Relaxed surfaces of Ti2MoNb7Te16 (P-6m2)

Miller indices refer to the conventional cell with roughly a = 7.5 Å, c = 13.9 Å. A slab's termination, or an adsorbate's site, needn't be the most stable one. Unless it was free, the lattice is the bulk crystal's, which may come from another functional.

A (0001) slab (2 Mo, 14 Nb, 32 Te and 4 Ti atoms, net moment 6.2 μB), relaxed in r2SCAN with the first 18 atoms held:
52
Lattice="7.4636 0 0 -0.0091 12.9221 0 0 0 28.8286" pbc="T T F"
Te 1.861 1.076 12.658
Te 5.607 1.071 12.662
Te 3.728 4.312 12.658
Te 1.871 7.532 12.662
Te 5.588 7.537 12.658
Te 7.455 10.773 12.658
Te 7.457 4.309 12.793
Te 3.721 10.77 12.793
Ti 3.731 6.459 14.448
Ti -0.005 12.92 14.448
Te 3.734 2.151 16.045
Te -0.002 8.613 16.045
Te 0.001 2.182 16.176
Te 1.839 5.368 16.176
Te 5.608 5.376 16.177
Te 3.728 8.643 16.176
Te 1.871 11.837 16.177
Te 5.566 11.829 16.176
Ti -0.007 12.895 7.623
Te 7.456 4.328 9.047
Te 3.72 10.757 9.015
Te 1.88 1.104 9.202
Te 5.584 1.1 9.199
Te 3.727 4.376 9.152
Te 1.9 7.502 9.157
Te 5.556 7.506 9.157
Te 7.454 10.716 9.215
Nb 1.798 3.31 10.922
Nb 5.654 3.299 10.926
Nb -0.001 6.385 10.924
Mo 3.727 6.466 10.946
Nb 1.978 9.71 10.92
Nb 5.463 9.716 10.915
Nb 3.727 12.805 10.925
Mo 7.452 12.919 10.919
Nb 7.455 0.003 17.942
Nb 3.737 0.135 17.938
Nb 1.969 3.139 17.943
Nb 5.496 3.139 17.938
Nb 3.721 6.465 17.933
Nb -0.003 6.615 17.944
Nb 1.707 9.637 17.947
Nb 5.75 9.638 17.952
Te 0.001 2.137 19.737
Te 1.825 5.348 19.701
Te 5.626 5.352 19.695
Te 3.728 8.686 19.689
Te 1.857 11.857 19.723
Te 5.587 11.851 19.73
Te 3.735 2.135 19.856
Te -0.001 8.624 19.882
Ti 3.728 6.484 21.26

A (0001) slab (1 Mo, 7 Nb, 16 Te and 2 Ti atoms, net moment 3.3 μB), relaxed in r2SCAN with the first 13 atoms held:
26
Lattice="7.4591 0 0 -3.7295 6.465 0 0 0 27.1734" pbc="T T F"
Te 1.862 1.075 11.003
Te 5.597 1.075 11.003
Te 3.73 4.322 11.007
Te 0 4.306 11.137
Ti 0 0.004 12.793
Te 3.73 2.159 14.389
Te 0 2.171 14.522
Te -1.839 5.375 14.521
Te 1.839 5.375 14.521
Nb 3.73 0.144 16.288
Nb 1.975 3.164 16.288
Nb 5.484 3.164 16.288
Nb 3.73 6.459 16.288
Te 0 4.306 7.363
Te 1.841 1.062 7.515
Te 5.618 1.062 7.515
Te 3.73 4.343 7.515
Mo 0 0 9.293
Nb -1.767 3.292 9.264
Nb 1.767 3.292 9.264
Nb 0 6.342 9.259
Te 0 2.193 18.046
Te -1.822 5.366 18.044
Te 1.822 5.366 18.044
Te 3.73 2.161 18.202
Ti 3.73 6.458 19.611

A (10-10) slab (2 Mo, 14 Nb, 32 Te and 4 Ti atoms, net moment 4.6 μB), relaxed in r2SCAN with the first 20 atoms held:
52
Lattice="7.4636 0 0 0 14.0486 0 0 0 27.5973" pbc="T T F"
Te 5.617 5.258 11.644
Te 5.617 8.79 11.644
Te 1.848 5.258 11.653
Te 1.848 8.791 11.653
Te 3.737 1.739 12.709
Te 0.003 1.874 12.711
Te 0.003 12.175 12.711
Te 3.737 12.31 12.709
Nb 1.773 0 13.732
Nb 5.694 0 13.746
Nb 1.998 7.024 13.862
Nb 5.49 7.024 13.851
Te 0.01 5.258 14.838
Te 0.01 8.791 14.838
Te 3.743 5.126 14.869
Te 3.743 8.923 14.869
Te 1.87 1.739 15.945
Te 5.616 1.744 15.949
Te 1.87 12.31 15.945
Te 5.616 12.305 15.949
Nb 1.504 7.024 7.977
Nb 5.968 7.024 7.975
Te 0.003 4.8 8.328
Te 3.736 5.215 8.271
Te 3.736 8.833 8.271
Te 0.003 9.249 8.328
Te 1.899 1.691 9.42
Te 5.576 1.693 9.418
Te 1.899 12.358 9.42
Te 5.576 12.356 9.418
Nb 0.004 7.024 10.272
Ti 3.74 3.433 10.463
Nb 3.731 7.024 10.497
Ti 3.74 10.616 10.463
Mo 3.738 0 10.579
Nb 0.005 0 10.71
Nb 3.727 7.024 16.839
Nb 7.453 7.024 17.014
Nb 3.976 0 17.086
Mo 7.272 0 17.124
Ti 7.46 3.63 17.102
Ti 7.46 10.418 17.102
Te 1.876 5.288 18.157
Te 5.566 5.277 18.157
Te 1.876 8.761 18.157
Te 5.566 8.771 18.157
Nb 1.946 0 18.8
Te 7.359 1.841 19.288
Te 7.359 12.207 19.288
Nb 5.189 0 19.41
Te 3.61 2.137 19.45
Te 3.61 11.911 19.45

A (10-12) slab (3 Mo, 21 Nb, 48 Te and 6 Ti atoms, net moment 1.9 μB), relaxed in r2SCAN with the first 40 atoms held:
78
Lattice="7.4636 0 0 -0.0091 19.0878 0 0 0 30.0116" pbc="T T F"
Te 3.734 15.569 12.145
Te 0.001 15.687 12.212
Te 1.848 1.356 12.259
Te 5.617 1.361 12.253
Ti 3.74 3.367 12.627
Nb 1.958 8.182 12.604
Nb 5.5 8.192 12.594
Ti 0.004 12.936 12.649
Nb 1.989 17.648 12.69
Nb 5.481 17.655 12.681
Te 1.88 5.408 13.045
Te 5.597 5.414 13.045
Te 0.001 10.164 13.018
Te 3.73 10.262 13.111
Te 1.88 13.476 14.617
Te 5.575 13.469 14.623
Te 0.001 18.287 14.604
Te 3.734 18.364 14.716
Nb 3.727 15.597 14.919
Mo 3.734 5.967 15.013
Nb -0.005 15.512 15.012
Nb 0.012 5.898 15.087
Te 0.003 3.13 15.329
Te 3.737 3.231 15.419
Te 1.88 7.974 15.406
Te 5.597 7.974 15.4
Te 0.007 11.195 16.901
Te 3.737 11.313 16.967
Te 1.88 16.075 17.008
Te 5.575 16.07 17.015
Nb 1.773 3.818 17.349
Nb 5.694 3.808 17.36
Ti 3.74 8.562 17.405
Nb 1.754 13.281 17.437
Nb 5.725 13.274 17.445
Ti 0.004 18.081 17.382
Te 1.87 1.04 17.801
Te 5.616 1.034 17.801
Te 3.737 5.79 17.773
Te 0.003 5.888 17.866
Te 4.178 1.398 6.085
Te 0.372 0.463 7.139
Ti 2.911 18.835 7.837
Nb 2.341 2.183 8.071
Nb 5.518 1.635 8.59
Te 0.103 3.387 9.393
Te 5.575 17.93 9.585
Te 3.89 3.602 9.814
Te 1.894 17.498 9.91
Nb 0.264 0.672 10.122
Nb 3.591 0.731 10.307
Te 1.762 11.963 10.32
Te 3.735 7.596 10.426
Te 5.59 12.63 10.376
Nb 4.122 10.298 10.546
Mo 6.978 10.287 10.524
Te 7.445 7.633 10.551
Te 3.741 13.978 19.304
Te 5.601 9.137 19.442
Te 1.887 9.139 19.477
Te 0.009 14.036 19.458
Nb 0.031 11.311 19.641
Te 3.746 17.688 19.622
Mo 0.002 1.424 19.776
Nb 3.732 11.207 19.77
Nb 3.739 1.366 19.887
Te 7.432 17.747 20.092
Te 1.822 3.475 20.186
Te 5.652 3.476 20.204
Nb 2.164 18.582 21.658
Te 5.617 11.735 21.794
Te 1.877 11.921 21.815
Nb 5.232 18.363 21.797
Ti 3.847 13.747 21.924
Te 7.417 1.046 22.556
Te 5.685 15.682 22.719
Te 3.782 1.431 22.753
Te 2.777 16.263 22.972
